Relaxed surfaces of PbTe (Fm-3m)

Miller indices refer to the conventional cell with roughly a = 6.5 Å. A slab's termination, or an adsorbate's site, needn't be the most stable one. Unless it was free, the lattice is the bulk crystal's, which may come from another functional.

A (100) slab (5 Pb and 5 Te atoms), relaxed in r2SCAN+rVV10:
10
Lattice="4.5901 0 0 0 4.5901 0 0 0 27.4029" pbc="T T F"
Te 2.295 2.295 7.23
Pb 0 0 7.404
Pb 2.295 2.295 10.36
Te 0 0 10.457
Pb 0 0 13.701
Te 2.295 2.295 13.701
Te 0 0 16.946
Pb 2.295 2.295 17.043
Pb 0 0 19.999
Te 2.295 2.295 20.173

A (110) slab (14 Pb and 14 Te atoms), relaxed in r2SCAN+rVV10:
28
Lattice="6.4915 0 0 0 9.1803 0 0 0 30.4855" pbc="T T F"
Te 3.246 -0.001 7.21
Pb 0 0.019 7.473
Te 0 6.865 9.437
Pb 3.246 2.106 9.47
Te 0 2.296 9.473
Pb 3.246 7.083 9.461
Te 3.246 0.001 11.741
Pb 0 9.139 11.659
Pb 0 4.641 11.837
Te 3.246 4.585 11.812
Te 0 2.285 14.072
Pb 3.246 2.387 14.123
Pb 3.246 6.796 14.097
Te 0 6.891 14.095
Pb 0 0.089 16.389
Pb 0 4.498 16.363
Te 3.246 4.6 16.414
Te 3.246 9.175 16.391
Pb 3.246 2.244 18.648
Te 0 2.3 18.674
Te 0 6.884 18.744
Pb 3.246 6.926 18.827
Te 3.246 0.02 21.048
Te 3.246 4.59 21.013
Pb 0 4.78 21.016
Pb 0 8.983 21.024
Pb 3.246 6.866 23.013
Te 0 6.886 23.276

A (210) slab (11 Pb and 11 Te atoms), relaxed in r2SCAN+rVV10:
22
Lattice="6.4915 0 0 -3.2457 7.2577 0 0 0 28.9353" pbc="T T F"
Te 3.246 4.302 7.196
Pb 0 4.409 7.452
Te 0 7.207 8.61
Pb 3.246 6.986 8.68
Pb 3.246 2.938 9.961
Te 0 2.904 10.101
Pb 0 5.822 11.493
Te 3.246 5.806 11.533
Te 3.246 1.456 13.024
Pb 0 1.453 13.101
Te 0 4.355 14.468
Pb 3.246 4.355 14.468
Pb 0 7.256 15.835
Te 3.246 7.253 15.911
Pb 0 2.887 17.442
Te 3.246 2.904 17.402
Te 0 5.805 18.834
Pb 3.246 5.772 18.975
Te 0 1.502 20.325
Pb 3.246 1.723 20.255
Pb 0 4.3 21.484
Te 3.246 4.407 21.74

A (311) slab (16 Pb and 16 Te atoms), relaxed in r2SCAN+rVV10:
32
Lattice="7.9504 0 0 2.6501 8.7895 0 0 0 30.078" pbc="T T F"
Pb 2.845 8.747 7.565
Te 2.619 1.601 8.182
Te 3.913 6.022 8.219
Pb 6.367 7.648 9.229
Pb 5.262 3.285 9.384
Te 6.613 0.423 10.15
Te 7.935 4.807 10.089
Pb 1.309 2.085 10.97
Pb 2.612 6.363 11.087
Te 3.988 3.593 12.102
Te 5.308 8.002 12.091
Pb 6.708 5.216 12.961
Pb 5.318 0.756 13.209
Te 7.971 2.397 14.066
Te 9.284 6.787 14.094
Pb 3.959 8.387 14.973
Pb 2.666 3.998 15.105
Te 3.954 1.199 16.012
Te 5.292 5.598 15.984
Pb 6.607 2.84 16.869
Pb 7.867 7.169 17.117
Te 7.937 0.003 17.976
Te 9.268 4.383 17.987
Pb 4.014 6.022 18.991
Pb 2.666 1.511 19.108
Te 5.312 3.172 19.928
Te 6.641 7.578 19.989
Pb 6.664 0.311 20.694
Pb 8.209 4.738 20.849
Te 1.356 1.994 21.896
Te 2.713 6.363 21.859
Pb 3.781 3.638 22.513
